Relaxed surfaces of Mn2Li2Si2O7 (Ama2)

Miller indices refer to the conventional cell with roughly a = 13.4 Å, b = 8.8 Å, c = 5.2 Å. A slab's termination, or an adsorbate's site, needn't be the most stable one. Unless it was free, the lattice is the bulk crystal's, which may come from another functional.

A (100) slab (8 Li, 8 Mn, 28 O and 8 Si atoms), relaxed in r2SCAN+rVV10+U with the first 22 atoms held:
52
Lattice="5.133 0 0 0 8.8247 0 0 0 27.5654" pbc="T T F"
Si 2.533 3.277 11.912
Si 5.099 7.689 11.912
O 0.871 0.203 11.959
O 3.438 4.615 11.959
O 0.96 3.602 12.105
O 3.526 8.014 12.105
Mn 5.098 1.857 12.587
Mn 2.531 6.269 12.587
O 3.094 2.195 12.996
O 0.528 6.607 12.996
Li 2.626 0 13.783
Li 0.059 4.412 13.783
O 0.528 2.217 14.57
O 3.094 6.63 14.57
Mn 2.531 2.555 14.979
Mn 5.098 6.968 14.979
O 3.526 0.81 15.46
O 0.96 5.223 15.46
O 3.438 4.21 15.606
O 0.871 8.622 15.606
Si 5.099 1.135 15.654
Si 2.533 5.548 15.654
O 3.284 2.45 7.836
O 0.361 6.536 7.943
Li 4.877 4.758 8
Mn 5.022 1.768 8.364
Mn 2.276 6.426 8.492
O 0.935 3.505 8.737
Si 2.539 3.331 8.943
O 0.731 0.152 9.014
O 3.27 4.793 9.025
Si 4.974 7.63 9.029
O 3.403 7.948 9.019
Li 2.263 0.255 10.356
O 2.775 2.557 10.425
O 0.231 6.861 10.486
Li 4.909 4.772 10.767
Li 2.344 8.466 16.797
O 0.208 1.855 17.141
O 2.797 6.375 17.08
Li 4.828 4.157 17.21
O 0.834 5.288 18.545
Si 2.406 5.606 18.536
O 0.7 8.442 18.541
Si 5.102 1.08 18.622
O 3.295 4.258 18.551
O 3.498 0.906 18.826
Mn 4.84 6.809 19.074
Mn 2.452 2.642 19.201
O 2.924 6.699 19.623
Li 2.308 8.477 19.565
O 0.713 1.961 19.73

A (100) slab (8 Li, 8 Mn, 28 O and 8 Si atoms, net moment 0.5 μB), relaxed in r2SCAN+rVV10+U with the first 22 atoms held:
52
Lattice="5.133 0 0 0 8.8247 0 0 0 26.7784" pbc="T T F"
Si 2.533 3.277 11.912
Si 5.099 7.689 11.912
O 0.871 0.203 11.959
O 3.438 4.615 11.959
O 0.96 3.602 12.105
O 3.526 8.014 12.105
Mn 5.098 1.857 12.587
Mn 2.531 6.269 12.587
O 3.094 2.195 12.996
O 0.528 6.607 12.996
Li 2.626 0 13.783
Li 0.059 4.412 13.783
O 0.528 2.217 14.57
O 3.094 6.63 14.57
Mn 2.531 2.555 14.979
Mn 5.098 6.968 14.979
O 3.526 0.81 15.46
O 0.96 5.223 15.46
O 3.438 4.21 15.606
O 0.871 8.622 15.606
Si 5.099 1.135 15.654
Si 2.533 5.548 15.654
Li 3.374 0.099 8.007
Li 0.806 4.515 8.007
O 1.998 3.159 8.092
O 4.57 7.57 8.091
O 4.169 1.703 8.394
O 1.609 6.114 8.402
Mn 0.9 1.676 8.944
Si 3.348 2.971 8.944
Si 0.785 7.383 8.945
Mn 3.472 6.094 8.966
O 4.332 4.26 9.102
O 1.768 8.673 9.106
O 2.75 2.48 10.447
O 0.179 6.893 10.446
Li 2.489 0.36 11.002
Li 5.057 4.762 11.003
O 0.156 1.893 17.117
O 2.733 6.289 17.112
Li 4.696 4.072 17.366
Li 2.042 8.42 17.5
O 0.266 8.418 18.414
O 3.151 1.048 18.547
Si 4.775 1.072 18.535
O 3.056 4.026 18.46
Si 2.304 5.476 18.55
O 0.708 5.229 18.555
Mn 2.043 2.542 19.095
Mn 4.779 6.769 19.315
O 0.351 1.95 19.684
O 2.877 6.437 19.686

A (011) slab (24 Li, 24 Mn, 84 O and 24 Si atoms), relaxed in r2SCAN+rVV10+U with the first 58 atoms held:
156
Lattice="10.2089 0 0 0 13.2854 0 0 0 27.4505" pbc="T T F"
Li 4.152 9.964 11.437
Li 9.256 9.964 11.437
Li 3.727 0 11.577
Li 8.832 0 11.577
Li 3.727 6.643 11.577
Li 8.832 6.643 11.577
O 2.574 8.32 11.948
O 7.678 8.32 11.948
O 2.574 11.608 11.948
O 7.678 11.608 11.948
Mn 0.879 1.196 12.78
Mn 5.983 1.196 12.78
O 3.975 1.677 12.763
O 9.079 1.677 12.763
O 3.975 4.965 12.763
O 9.079 4.965 12.763
Mn 0.879 5.447 12.78
Mn 5.983 5.447 12.78
O 0.701 9.964 12.968
O 5.806 9.964 12.968
O 0.284 7.43 13.086
O 5.389 7.43 13.086
Si 1.502 8.514 13.144
Si 6.606 8.514 13.144
Si 1.502 11.414 13.144
Si 6.606 11.414 13.144
O 0.284 12.498 13.086
O 5.389 12.498 13.086
Si 3.465 1.871 14.286
Si 8.569 1.871 14.286
Si 3.465 4.772 14.286
Si 8.569 4.772 14.286
O 1.853 1.823 14.396
O 6.958 1.823 14.396
O 1.853 4.819 14.396
O 6.958 4.819 14.396
Mn 4.089 7.839 14.648
Mn 9.194 7.839 14.648
O 2.204 8.466 14.599
O 7.308 8.466 14.599
O 2.204 11.462 14.599
O 7.308 11.462 14.599
Mn 4.089 12.09 14.648
Mn 9.194 12.09 14.648
O 4.014 3.321 14.895
O 9.119 3.321 14.895
O 4.118 0.787 15.315
O 9.222 0.787 15.315
O 4.118 5.856 15.315
O 9.222 5.856 15.315
Li 1.058 3.321 15.575
Li 6.163 3.321 15.575
Li 1.571 9.964 15.874
Li 6.675 9.964 15.874
Li 1.146 0 16.014
Li 6.251 0 16.014
Li 1.146 6.643 16.014
Li 6.251 6.643 16.014
Li 1.39 6.973 7.53
Li 6.494 6.973 7.53
Li 1.39 12.955 7.53
Li 6.494 12.956 7.53
O 4.74 7.304 7.657
O 9.845 7.304 7.657
O 4.74 12.624 7.657
O 9.845 12.624 7.657
O 4.264 9.964 7.93
O 9.368 9.964 7.93
O 1.79 1.424 8.313
O 6.894 1.424 8.313
O 1.79 5.219 8.313
O 6.894 5.219 8.313
Mn 3.719 0.917 8.353
Mn 8.823 0.917 8.353
Mn 3.719 5.725 8.353
Mn 8.823 5.725 8.353
O 2.494 8.027 8.603
O 7.598 8.027 8.603
Si 4.057 8.475 8.567
Si 9.162 8.475 8.567
Si 4.057 11.453 8.567
Si 9.162 11.453 8.567
O 2.494 11.901 8.603
O 7.598 11.901 8.603
Si 1.2 1.831 9.766
Si 6.304 1.831 9.766
O 4.685 1.855 9.82
O 9.789 1.855 9.821
Si 1.2 4.811 9.766
O 4.685 4.788 9.821
Si 6.304 4.811 9.766
O 9.789 4.788 9.82
O 4.645 8.424 10.094
O 9.749 8.424 10.094
O 4.645 11.504 10.094
O 9.749 11.504 10.094
O 1.781 3.321 10.237
O 6.885 3.321 10.237
Mn 1.455 7.9 10.298
Mn 6.559 7.9 10.298
Mn 1.455 12.028 10.298
Mn 6.559 12.028 10.298
O 1.737 0.791 10.911
O 6.841 0.791 10.911
Li 3.784 3.321 10.923
Li 8.888 3.321 10.923
O 1.737 5.852 10.911
O 6.842 5.852 10.911
O 0.065 8.333 16.372
O 5.17 8.333 16.372
O 0.065 11.595 16.372
O 5.17 11.595 16.372
Mn 3.403 1.231 17.23
Mn 8.508 1.231 17.23
Mn 3.403 5.412 17.23
Mn 8.508 5.412 17.23
O 1.35 1.514 17.289
O 6.454 1.514 17.288
O 1.35 5.129 17.288
O 6.454 5.129 17.289
O 3.313 9.964 17.446
O 8.418 9.964 17.446
O 2.938 7.435 17.541
O 8.042 7.435 17.541
O 2.938 12.494 17.541
O 8.042 12.494 17.541
Si 4.126 8.527 17.586
Si 9.231 8.527 17.586
Si 4.126 11.402 17.586
Si 9.231 11.402 17.586
Si 0.833 1.853 18.823
O 4.326 1.925 18.81
Si 5.938 1.853 18.823
O 9.431 1.925 18.81
O 4.326 4.718 18.81
O 9.431 4.717 18.81
Si 0.833 4.789 18.823
Si 5.938 4.789 18.823
Mn 1.51 7.507 18.932
Mn 6.614 7.507 18.932
Mn 1.51 12.421 18.932
Mn 6.614 12.421 18.932
O 4.897 8.516 19.02
O 10.001 8.516 19.02
O 4.897 11.412 19.02
O 10.001 11.412 19.02
O 1.467 3.321 19.247
O 6.572 3.321 19.247
Li 3.371 3.321 19.606
Li 8.475 3.321 19.606
O 1.429 0.794 19.87
O 6.533 0.794 19.87
O 1.429 5.849 19.87
O 6.533 5.849 19.87
Li 4.757 9.964 20.031
Li 9.861 9.964 20.031
